Relaxed structures: R-3m PtTe(0001) on Fm-3m Cu(100)

7 cells of PtTe(0001) on 15 of Cu(100), with [5-4-10] along [03-5]; the film is strained by +2.2% and −1.7% in the plane and +0.0% along its normal. The learned potential PET-MAD placed the film on the substrate, for up to three pairs of terminations. DFT then relaxed up to 6 Å on each side of the interface, with the rest of the substrate held and the rest of the film rigid, and the same atoms of each slab alone.

The interface (105 Cu, 28 Pt and 28 Te atoms), relaxed in r2SCAN+rVV10:
161
Lattice="2.5239 10.0957 0 -10.0957 -2.5239 0 0 0 38.4" pbc="T T F"
Cu -7.572 -0.001 7.462
Cu -5.048 -0.001 7.462
Cu -2.524 -0.001 7.462
Cu -7.572 2.523 7.462
Cu -5.048 2.523 7.462
Cu -2.524 2.523 7.462
Cu 0 2.523 7.462
Cu -7.572 5.047 7.462
Cu -5.048 5.047 7.462
Cu -2.524 5.047 7.462
Cu 0 5.047 7.462
Cu -5.048 7.57 7.462
Cu -2.524 7.57 7.462
Cu 0 7.571 7.462
Cu 2.524 10.094 7.462
Cu -8.834 -1.263 9.18
Cu -6.311 -1.263 9.18
Cu -8.834 1.261 9.18
Cu -6.31 1.261 9.18
Cu -3.787 1.261 9.18
Cu -1.263 1.261 9.18
Cu -6.311 3.784 9.18
Cu -3.787 3.784 9.18
Cu -1.263 3.784 9.18
Cu -6.311 6.308 9.18
Cu -3.787 6.308 9.18
Cu -1.263 6.308 9.18
Cu 1.261 6.308 9.18
Cu -1.263 8.832 9.18
Cu 1.261 8.832 9.18
Cu -7.571 0.001 10.957
Cu -5.047 0.001 10.957
Cu -2.523 0.001 10.957
Cu 0.001 0.001 10.957
Cu -7.571 2.525 10.957
Cu -5.047 2.525 10.957
Cu -2.523 2.525 10.957
Cu 0.001 2.525 10.957
Cu -7.571 5.049 10.957
Cu -5.047 5.049 10.957
Cu -2.523 5.049 10.957
Cu 0.001 5.049 10.957
Cu -5.047 7.573 10.957
Cu -2.523 7.573 10.957
Cu 0.001 7.573 10.957
Cu -8.834 -1.262 12.711
Cu -6.31 -1.262 12.711
Cu -8.834 1.262 12.711
Cu -6.31 1.262 12.711
Cu -3.786 1.262 12.711
Cu -1.262 1.262 12.711
Cu -6.31 3.786 12.711
Cu -3.786 3.786 12.711
Cu -1.262 3.786 12.711
Cu -6.31 6.31 12.711
Cu -3.786 6.31 12.711
Cu -1.262 6.31 12.711
Cu 1.262 6.31 12.711
Cu -1.262 8.834 12.711
Cu 1.262 8.834 12.711
Cu -7.563 -0.008 14.504
Cu -5.051 0.008 14.5
Cu -2.528 -0.002 14.494
Cu -7.567 2.531 14.507
Cu -5.049 2.524 14.502
Cu -2.53 2.523 14.498
Cu -0.005 2.527 14.502
Cu -7.566 5.048 14.502
Cu -2.539 5.046 14.498
Cu -0.003 5.04 14.499
Cu -5.038 5.051 14.508
Cu -7.57 7.562 14.504
Cu -5.041 7.58 14.503
Cu -2.521 7.569 14.497
Cu -0.012 7.565 14.503
Cu -8.833 -1.264 16.292
Cu -6.287 -1.262 16.311
Cu -8.826 1.257 16.276
Cu -6.3 1.268 16.314
Cu -3.791 1.267 16.299
Cu -1.272 1.252 16.278
Cu -6.296 3.797 16.304
Cu -3.783 3.773 16.319
Cu -1.296 3.787 16.298
Cu -6.295 6.312 16.298
Cu -3.777 6.334 16.314
Cu -1.276 6.276 16.296
Cu 1.25 6.311 16.29
Cu -1.271 8.843 16.292
Cu 1.248 8.818 16.286
Cu -7.583 2.543 18.004
Cu 0.002 2.507 18.005
Cu -5.056 5.07 18.027
Cu -0.001 7.546 18.024
Cu 2.521 10.089 18.006
Cu -7.579 0.023 18.055
Cu -5.058 0.001 18.105
Cu -2.524 -0.022 18.056
Cu -5.054 2.536 18.133
Cu -2.513 2.504 18.093
Cu -2.549 5.04 18.135
Cu -0.009 5.014 18.058
Cu -7.578 5.056 18.094
Cu -5.041 7.6 18.112
Cu -2.497 7.565 18.078
Te -3.817 1.168 20.222
Te -7.075 -1.017 20.387
Te -0.581 3.306 20.368
Te -4.249 5.098 20.43
Te -0.98 7.293 20.389
Te 2.305 9.442 20.44
Te -7.465 2.917 20.467
Pt -4.782 -0.915 21.638
Pt -5.153 2.989 21.642
Pt -1.91 5.183 21.607
Pt 1.334 7.342 21.644
Pt -8.417 0.83 21.684
Pt -1.561 1.221 21.656
Pt -5.51 6.994 21.674
Pt -9.376 -1.236 23.131
Pt -6.117 0.934 23.117
Pt -2.862 3.119 23.092
Pt -6.466 4.894 23.118
Pt 0.369 5.269 23.106
Pt -3.2 7.084 23.098
Pt 0.026 9.237 23.1
Te -7.08 -1.161 24.349
Te -3.821 1.027 24.316
Te -4.164 5.01 24.332
Te -7.437 2.815 24.36
Te -0.584 3.186 24.356
Te -0.915 7.158 24.351
Te 2.309 9.283 24.368
Te -4.776 -1.073 27.103
Te -8.382 0.73 27.103
Te -1.531 1.09 27.103
Te -5.137 2.893 27.103
Te -1.892 5.056 27.103
Te -5.498 6.859 27.103
Te 1.353 7.22 27.103
Pt -9.335 -1.356 28.349
Pt -6.09 0.808 28.349
Pt -2.845 2.971 28.349
Pt -6.45 4.774 28.349
Pt 0.4 5.135 28.349
Pt -3.205 6.937 28.349
Pt 0.04 9.101 28.349
Pt -7.046 -1.266 29.832
Pt -3.801 0.897 29.832
Pt -7.407 2.7 29.832
Pt -0.556 3.061 29.832
Pt -4.161 4.863 29.832
Pt -7.767 6.666 29.832
Pt -0.916 7.027 29.832
Te -8.359 0.613 31.056
Te -1.508 0.974 31.056
Te -5.114 2.777 31.056
Te -1.869 4.94 31.056
Te -5.474 6.743 31.056
Te 1.376 7.104 31.056
Te -2.229 8.906 31.056

The strained slab of R-3m PtTe(0001) alone (28 Pt and 28 Te atoms), relaxed in r2SCAN+rVV10:
56
Lattice="2.5239 10.0957 0 -10.0957 -2.5239 0 0 0 24" pbc="T T F"
Te -7.091 -1.029 6.671
Te -3.846 1.134 6.671
Te -7.452 2.937 6.671
Te -0.601 3.297 6.671
Te -4.207 5.1 6.671
Te -0.961 7.264 6.671
Te 2.284 9.427 6.671
Pt -4.795 -0.954 7.905
Pt -8.401 0.849 7.904
Pt -1.55 1.209 7.905
Pt -5.156 3.012 7.904
Pt -1.911 5.175 7.905
Pt -5.516 6.978 7.905
Pt 1.334 7.339 7.905
Pt -9.359 -1.23 9.373
Pt -6.114 0.933 9.373
Pt -2.869 3.096 9.373
Pt -6.474 4.899 9.373
Pt 0.377 5.26 9.373
Pt -3.229 7.063 9.373
Pt 0.016 9.226 9.373
Te -7.059 -1.151 10.622
Te -3.814 1.013 10.622
Te -7.42 2.816 10.622
Te -0.569 3.176 10.622
Te -4.175 4.979 10.622
Te -0.93 7.142 10.622
Te 2.315 9.306 10.622
Te -4.781 -1.032 13.363
Te -8.387 0.771 13.363
Te -1.536 1.131 13.363
Te -5.142 2.934 13.363
Te -1.897 5.097 13.363
Te -5.502 6.9 13.363
Te 1.348 7.261 13.363
Pt -9.34 -1.315 14.608
Pt -6.095 0.849 14.608
Pt -2.85 3.012 14.608
Pt -6.455 4.815 14.608
Pt 0.396 5.176 14.608
Pt -3.21 6.978 14.608
Pt 0.035 9.142 14.608
Pt -7.051 -1.225 16.091
Pt -3.806 0.938 16.091
Pt -7.411 2.741 16.091
Pt -0.561 3.102 16.091
Pt -4.166 4.904 16.091
Pt -7.772 6.707 16.091
Pt -0.921 7.068 16.091
Te -4.758 -1.148 17.316
Te -8.364 0.654 17.316
Te -1.513 1.015 17.316
Te -5.119 2.818 17.316
Te -1.874 4.981 17.316
Te -5.479 6.784 17.316
Te 1.372 7.145 17.316
